Relaxed structures: Fm-3m Ca(100) on P63/mmc Nb2AlC(0001)

5 cells of Ca(100) on 9 of Nb2AlC(0001), with [001] along [1-100]; the film is strained by +0.3% and −3.5% in the plane and +2.0% along its normal. The learned potential PET-MAD placed the film on the substrate, for up to three pairs of terminations. DFT then relaxed up to 6 Å on each side of the interface, with the rest of the substrate held and the rest of the film rigid, and the same atoms of each slab alone.

The interface (Al18C18Ca25Nb36), relaxed in r2SCAN+rVV10:
97
Lattice="0 5.3635 0 -13.9347 -2.6817 0 0 0 40.32" pbc="T T F"
Al -13.93 -0.896 7.279
Al -10.834 -0.896 7.279
Al -7.737 -0.896 7.279
Al -12.382 1.786 7.279
Al -9.285 1.786 7.279
Al -6.189 1.786 7.279
Al -3.092 1.786 7.279
Al -4.64 4.467 7.279
Al -1.544 4.467 7.279
Nb -12.388 -1.79 9.495
Nb -10.839 0.892 9.495
Nb -7.743 0.892 9.495
Nb -4.646 0.892 9.495
Nb -1.55 0.892 9.495
Nb -9.291 3.573 9.495
Nb -6.194 3.574 9.495
Nb -3.098 3.574 9.495
Nb -0.001 3.574 9.495
C -12.387 0 10.731
C -9.291 0 10.731
C -6.194 0 10.731
C -3.098 0 10.731
C -0.001 0 10.731
C -10.839 2.682 10.731
C -7.742 2.682 10.731
C -4.646 2.682 10.731
C -1.549 2.682 10.731
Nb -10.838 -0.894 11.984
Nb -7.742 -0.894 11.984
Nb -4.645 -0.894 11.984
Nb -12.386 1.788 11.984
Nb -9.29 1.788 11.984
Nb -6.193 1.788 11.984
Nb -3.097 1.788 11.984
Nb 0 1.788 11.984
Nb -1.548 4.47 11.984
Al -12.386 -1.788 14.214
Al -9.29 -1.788 14.214
Al -10.838 0.894 14.214
Al -7.742 0.894 14.214
Al -4.645 0.894 14.214
Al -1.548 0.894 14.214
Al -6.193 3.576 14.214
Al -3.097 3.576 14.214
Al 0 3.576 14.214
Nb -12.383 1.784 16.447
Nb -6.195 1.784 16.446
Nb -0.006 1.783 16.448
Nb -10.835 -0.899 16.462
Nb -7.748 -0.899 16.456
Nb -9.292 1.78 16.469
Nb -3.096 1.781 16.469
Nb -4.64 4.465 16.454
Nb -1.554 4.463 16.463
C -12.379 -0.015 17.705
C -9.293 0.015 17.731
C -6.194 -0.016 17.702
C -3.096 0.014 17.731
C -10.832 2.685 17.725
C -7.754 2.674 17.716
C -4.635 2.673 17.716
C -1.557 2.687 17.725
C -0.009 5.349 17.706
Nb -12.398 -1.812 18.903
Nb -9.29 -1.758 18.947
Nb -13.926 0.871 18.903
Nb -10.851 0.909 18.945
Nb -7.73 0.89 18.927
Nb -4.66 0.886 18.927
Nb -1.54 0.911 18.944
Nb -6.194 3.546 18.894
Nb -3.103 3.605 18.947
Ca -11.777 -0.673 21.786
Ca -6.226 -0.672 21.787
Ca -9.029 2.014 21.782
Ca -3.418 2.014 21.782
Ca -0.671 4.689 21.783
Ca -9.013 -0.671 24.715
Ca -11.8 2.006 24.718
Ca -6.225 2.004 24.717
Ca -0.651 2.006 24.717
Ca -3.438 4.692 24.715
Ca -11.799 -0.675 27.53
Ca -6.225 -0.675 27.53
Ca -9.012 2.007 27.53
Ca -3.438 2.007 27.53
Ca -0.651 4.689 27.53
Ca -9.011 -0.676 30.347
Ca -11.798 2.006 30.347
Ca -6.224 2.006 30.347
Ca -0.65 2.006 30.347
Ca -3.437 4.687 30.347
Ca -11.794 -0.677 33.089
Ca -6.22 -0.677 33.089
Ca -9.007 2.005 33.089
Ca -3.433 2.005 33.089
Ca -0.646 4.686 33.089

The strained slab of Fm-3m Ca(100) alone (Ca25), relaxed in r2SCAN+rVV10:
25
Lattice="0 5.3635 0 -13.9347 -2.6817 0 0 0 25.6" pbc="T T F"
Ca -11.799 -0.693 7.241
Ca -6.225 -0.693 7.241
Ca -9.012 1.989 7.241
Ca -3.438 1.989 7.241
Ca -0.651 4.671 7.241
Ca -9.016 -0.692 9.983
Ca -11.803 1.99 9.983
Ca -6.229 1.99 9.983
Ca -0.655 1.99 9.983
Ca -3.442 4.672 9.983
Ca -11.804 -0.69 12.799
Ca -6.23 -0.69 12.799
Ca -9.017 1.992 12.799
Ca -3.443 1.992 12.799
Ca -0.656 4.674 12.799
Ca -9.016 -0.691 15.617
Ca -11.803 1.99 15.617
Ca -6.229 1.99 15.617
Ca -0.655 1.99 15.617
Ca -3.442 4.672 15.617
Ca -11.799 -0.693 18.359
Ca -6.225 -0.693 18.359
Ca -9.012 1.989 18.359
Ca -3.438 1.989 18.359
Ca -0.651 4.671 18.359

The interface (Al18C18Ca25Nb36), relaxed in r2SCAN+rVV10:
97
Lattice="0 5.3635 0 -13.9347 -2.6817 0 0 0 40.32" pbc="T T F"
Nb -13.932 -0.895 7.376
Nb -10.835 -0.895 7.376
Nb -7.739 -0.895 7.376
Nb -12.384 1.786 7.376
Nb -9.287 1.786 7.376
Nb -6.191 1.787 7.376
Nb -3.094 1.786 7.376
Nb -4.642 4.468 7.376
Nb -1.546 4.468 7.376
C -12.384 -0.003 8.547
C -9.287 -0.003 8.547
C -6.19 -0.003 8.547
C -3.094 -0.003 8.547
C -13.932 2.679 8.547
C -10.835 2.679 8.547
C -7.739 2.679 8.547
C -4.642 2.679 8.547
C -1.546 2.679 8.547
Nb -12.382 -1.789 9.798
Nb -13.93 0.893 9.798
Nb -10.834 0.893 9.798
Nb -7.737 0.893 9.798
Nb -4.641 0.893 9.798
Nb -1.544 0.893 9.798
Nb -9.285 3.575 9.798
Nb -6.189 3.575 9.798
Nb -3.092 3.575 9.798
Al -10.838 -0.894 12.034
Al -7.742 -0.894 12.034
Al -4.645 -0.894 12.034
Al -12.386 1.788 12.034
Al -9.29 1.788 12.034
Al -6.193 1.788 12.034
Al -3.097 1.788 12.034
Al 0 1.788 12.034
Al -1.548 4.47 12.034
Nb -13.931 0.906 14.232
Nb -1.564 0.903 14.249
Nb -12.365 -1.779 14.254
Nb -9.292 -1.786 14.284
Nb -10.821 0.917 14.291
Nb -7.758 0.906 14.264
Nb -4.639 0.895 14.279
Nb -6.176 3.587 14.262
Nb -3.108 3.597 14.283
C -13.932 -2.681 15.468
C -12.379 0.021 15.491
C -9.305 0.037 15.545
C -6.183 -0.013 15.502
C -7.748 2.667 15.507
C -4.623 2.718 15.541
C -1.549 2.7 15.484
C -3.118 0.013 15.562
C -10.814 2.692 15.575
Nb -13.932 -0.893 16.666
Nb -7.757 -0.904 16.684
Nb -12.399 1.802 16.742
Nb -6.167 1.779 16.681
Nb -1.539 4.481 16.726
Nb -10.86 -0.864 16.768
Nb -3.066 1.818 16.765
Nb -4.677 -0.878 16.899
Nb -9.255 1.8 16.913
Al -7.112 0.487 18.924
Al -1.384 0.902 18.942
Al -6.777 3.172 18.928
Al -0.034 3.34 18.916
Al -12.516 -1.731 18.958
Al -9.339 -1.202 19.093
Al -4.55 1.415 19.089
Al -2.88 3.856 19.142
Al -11.09 1.16 19.162
Ca -5.349 -0.806 21.397
Ca -8.556 1.881 21.378
Ca -13.879 2.087 21.585
Ca -11.256 -0.755 21.688
Ca -2.594 1.938 21.662
Ca -8.317 -0.728 24.443
Ca -5.538 1.952 24.441
Ca -2.746 4.653 24.54
Ca -13.898 -0.689 24.601
Ca -11.109 1.968 24.55
Ca -11.108 -0.711 27.363
Ca -5.534 -0.711 27.363
Ca -13.895 1.971 27.363
Ca -8.321 1.971 27.363
Ca -2.748 1.971 27.363
Ca -13.894 -0.712 30.181
Ca -8.32 -0.712 30.181
Ca -11.107 1.969 30.181
Ca -5.534 1.97 30.181
Ca -2.747 4.651 30.181
Ca -11.103 -0.713 32.923
Ca -5.529 -0.713 32.923
Ca -13.89 1.968 32.923
Ca -8.316 1.968 32.923
Ca -2.743 1.968 32.923
